Relaxed surfaces of NbS3 (P-1)

Miller indices refer to the conventional cell with roughly a = 5.0 Å, b = 6.7 Å, c = 9.1 Å, alpha = 90.0°, beta = 97.2°, gamma = 90.0°. A slab's termination, or an adsorbate's site, needn't be the most stable one. Unless it was free, the lattice is the bulk crystal's, which may come from another functional.

A (10-1) slab (12 Nb and 36 S atoms), relaxed in r2SCAN+rVV10:
48
Lattice="6.7545 0 0 0.0126 9.8895 0 0 0 30.5176" pbc="T T F"
S 5.878 6.019 7.405
S 2.476 6.812 7.499
S 5.889 7.427 8.882
Nb 1.018 5.654 9.203
Nb 3.978 5.676 9.179
S 2.485 7.662 9.332
S 2.535 3.779 9.532
S 5.851 4.079 9.77
S 4.186 6.03 11.635
S 0.881 5.878 11.699
S 4.261 2.248 11.879
S 0.845 2.455 11.888
S 5.925 8.641 12.078
S 2.494 8.988 12.052
Nb 2.717 4.158 12.272
Nb 5.748 4.213 12.307
Nb 1.013 7.667 13.617
Nb 4.038 7.747 13.596
S 4.228 2.853 13.804
S 0.848 3.17 13.773
S 5.93 9.473 13.913
S 2.482 9.661 13.948
S 2.608 5.874 14.303
S 5.854 6.049 14.273
S 0.917 7.725 16.245
S 4.164 7.9 16.214
S 4.289 4.113 16.569
S 0.841 4.301 16.604
S 5.91 0.714 16.745
S 2.531 1.032 16.714
Nb 2.733 6.027 16.921
Nb 5.758 6.107 16.9
Nb 1.024 9.561 18.21
Nb 4.054 9.616 18.245
S 0.847 5.133 18.44
S 4.277 4.787 18.466
S 5.914 1.429 18.63
S 2.498 1.636 18.638
S 5.89 7.896 18.818
S 2.585 7.744 18.882
S 0.92 9.695 20.747
S 4.224 0.106 20.985
S 4.286 6.112 21.186
Nb 2.793 8.098 21.339
Nb 5.753 8.12 21.315
S 0.882 6.347 21.635
S 4.295 6.962 23.019
S 0.893 7.755 23.112

A (100) slab (12 Nb and 36 S atoms), relaxed in r2SCAN+rVV10:
48
Lattice="6.7545 0 0 0.0105 9.1836 0 0 0 28.4373" pbc="T T F"
S 5.874 6.862 7.018
S 2.47 7.473 7.477
S 2.535 3.825 7.703
S 5.845 3.967 8.054
Nb 1.015 5.608 8.357
Nb 3.974 5.645 8.353
S 4.248 1.32 8.962
S 5.892 7.284 9.013
S 0.845 1.497 9.074
S 2.473 7.272 9.486
Nb 2.713 2.775 10.266
Nb 5.742 2.805 10.316
S 0.878 4.548 10.629
S 4.181 4.714 10.651
S 4.225 0.872 10.929
S 0.841 1.165 11.062
S 5.926 6.764 12.343
S 2.495 7.075 12.492
S 2.608 3.25 12.884
S 5.854 3.416 12.943
Nb 1.014 5.145 13.184
Nb 4.039 5.225 13.206
S 4.287 0.605 13.966
S 0.838 0.757 14.091
S 5.934 6.55 14.347
S 2.485 6.702 14.471
Nb 2.732 2.082 15.231
Nb 5.757 2.162 15.253
S 0.917 3.891 15.494
S 4.163 4.057 15.553
S 4.276 0.232 15.945
S 0.846 0.543 16.094
S 5.93 6.142 17.376
S 2.546 6.435 17.509
S 2.59 2.593 17.786
S 5.894 2.759 17.809
Nb 1.029 4.502 18.121
Nb 4.058 4.532 18.171
S 4.299 0.035 18.951
S 0.879 0.023 19.425
S 5.926 5.81 19.363
S 2.524 5.988 19.475
Nb 2.797 1.662 20.085
Nb 5.757 1.699 20.08
S 0.926 3.34 20.384
S 4.237 3.482 20.735
S 4.312 9.017 20.96
S 0.897 0.445 21.42

A (10-3) slab (16 Nb and 48 S atoms), relaxed in r2SCAN+rVV10:
64
Lattice="6.7545 0 0 0.0167 16.5664 0 0 0 30.6987" pbc="T T F"
S 2.479 3.816 7.601
S 5.882 3.115 7.974
S 5.892 5.113 8.384
S 2.489 5.562 8.618
Nb 3.982 3.845 9.627
Nb 1.021 3.842 9.661
S 2.501 8.19 10.118
S 5.931 7.93 10.344
S 2.538 2.483 10.994
S 5.854 2.868 11.019
S 2.5 9.84 11.273
S 4.189 5.534 11.448
S 5.929 9.668 11.367
S 0.884 5.45 11.587
Nb 4.043 8.06 12.096
Nb 1.019 8.018 12.159
S 2.504 12.366 12.899
Nb 2.719 4.352 13.031
Nb 5.751 4.418 13.03
S 5.931 12.14 13.122
S 5.859 7.053 13.615
S 0.849 2.727 13.672
S 2.61 6.924 13.739
S 4.264 2.558 13.79
S 2.497 13.995 14.084
S 4.162 9.658 14.177
S 5.932 13.833 14.21
S 0.914 9.557 14.319
S 0.852 4.378 14.827
Nb 1.021 12.152 14.933
Nb 4.044 12.202 14.874
S 4.229 4.145 15.032
S 2.528 0.027 15.666
Nb 2.729 8.536 15.824
Nb 5.753 8.586 15.765
S 5.921 16.36 15.872
S 5.859 11.181 16.38
S 0.842 6.905 16.488
S 2.612 11.08 16.522
S 4.276 6.743 16.614
S 2.493 1.614 16.909
S 5.908 1.445 17.027
S 4.164 13.815 16.96
S 0.914 13.686 17.084
S 0.842 8.598 17.576
Nb 1.022 16.32 17.668
Nb 4.054 16.386 17.667
S 4.269 8.372 17.799
Nb 5.754 12.72 18.539
Nb 2.731 12.679 18.602
S 5.889 15.288 19.112
S 0.844 11.07 19.332
S 2.584 15.204 19.251
S 4.273 10.898 19.425
S 0.902 1.304 19.68
S 4.219 1.689 19.705
S 0.842 12.808 20.354
S 4.272 12.548 20.58
Nb 5.736 0.33 21.038
Nb 2.775 0.326 21.072
S 4.284 15.176 22.081
S 0.881 15.625 22.314
S 0.875 1.057 22.724
S 4.278 0.356 23.098

A (101) slab (12 Nb and 36 S atoms), relaxed in r2SCAN+rVV10:
48
Lattice="6.7545 0 0 0.0085 10.99 0 0 0 26.146" pbc="T T F"
S 4.252 0.183 7.325
S 2.54 2.982 7.34
S 0.848 0.278 7.508
S 5.853 2.961 7.707
S 5.883 6.022 8.107
Nb 1.021 4.29 8.718
Nb 3.981 4.326 8.728
S 2.477 6.356 8.781
S 4.234 9.883 8.878
Nb 2.716 0.895 9.145
S 0.853 10.093 9.147
Nb 5.745 0.9 9.203
S 5.898 5.468 10.07
S 0.882 2.316 10.268
S 4.184 2.455 10.36
S 2.482 5.259 10.477
S 4.283 8.295 11.473
S 2.608 0.148 11.702
S 0.851 8.362 11.654
S 5.857 0.27 11.827
Nb 1.017 1.708 12.825
S 5.93 3.531 12.796
Nb 4.042 1.768 12.873
S 2.497 3.746 13.083
S 4.282 7.061 13.063
Nb 2.738 9.039 13.273
Nb 5.763 9.099 13.321
S 0.85 7.277 13.35
S 0.922 10.537 14.319
S 4.171 10.659 14.444
S 5.929 2.445 14.492
S 2.497 2.512 14.673
S 4.298 5.548 15.669
S 2.596 8.352 15.786
S 5.898 8.491 15.878
S 0.882 5.339 16.076
Nb 1.035 9.907 16.943
S 5.926 0.714 16.999
Nb 4.063 9.912 17.001
S 2.546 0.924 17.268
S 4.303 4.451 17.365
Nb 2.799 6.482 17.418
Nb 5.758 6.517 17.428
S 0.897 4.786 18.039
S 0.927 7.846 18.439
S 5.931 10.529 18.638
S 4.24 7.825 18.806
S 2.528 10.625 18.821
